Relaxed crystal structures

BaV2(P2O7)2 (P-1), relaxed in r2SCAN+U:
{"group": "P-1", "cell": {"a": 6.157, "b": 6.31, "c": 7.911, "alpha": 96.44, "beta": 101.25, "gamma": 105.71}, "sites": [["Ba", "1a", 0, 0, 0], ["V", "2i", 0.3788, 0.6945, 0.2296], ["P", "2i", 0.1855, 0.47, 0.8096], ["P", "2i", 0.4791, 0.2467, 0.334], ["O", "2i", 0.0626, 0.6764, 0.2612], ["O", "2i", 0.2175, 0.6462, 0.9674], ["O", "2i", 0.2611, 0.6011, 0.6589], ["O", "2i", 0.3107, 0.3609, 0.2429], ["O", "2i", 0.3356, 0.3144, 0.8463], ["O", "2i", 0.4326, 0.0233, 0.2175], ["O", "2i", 0.4719, 0.2314, 0.5209]]}

VO (P2/c), relaxed in r2SCAN+U:
{"group": "P2/c", "cell": {"a": 23.692, "b": 2.929, "c": 5.203, "beta": 94.27}, "sites": [["V", "2e", 0, 0.2721, 0.25], ["V", "4g", 0.1113, 0.2721, 0.2878], ["V", "4g", 0.2226, 0.2721, 0.3255], ["V", "4g", 0.3339, 0.2714, 0.3632], ["V", "4g", 0.445, 0.2663, 0.4008], ["O", "2f", 0.5, 0.7617, 0.25], ["O", "4g", 0.0557, 0.2299, 0.5974], ["O", "4g", 0.167, 0.2299, 0.9781], ["O", "4g", 0.2783, 0.2301, 0.6729], ["O", "4g", 0.3895, 0.232, 0.0536]]}

VO (C2/m), relaxed in r2SCAN+U:
{"group": "C2/m", "cell": {"a": 4.97, "b": 3.074, "c": 18.386, "beta": 94.73}, "sites": [["V", "2a", 0, 0, 0], ["V", "4i", 0.0436, 0, 0.1432], ["V", "4i", 0.0872, 0, 0.2865], ["V", "4i", 0.1313, 0, 0.4294], ["O", "2d", 0, 0.5, 0.5], ["O", "4i", 0.2353, 0, 0.642], ["O", "4i", 0.3226, 0, 0.9284], ["O", "4i", 0.4099, 0, 0.2148]]}
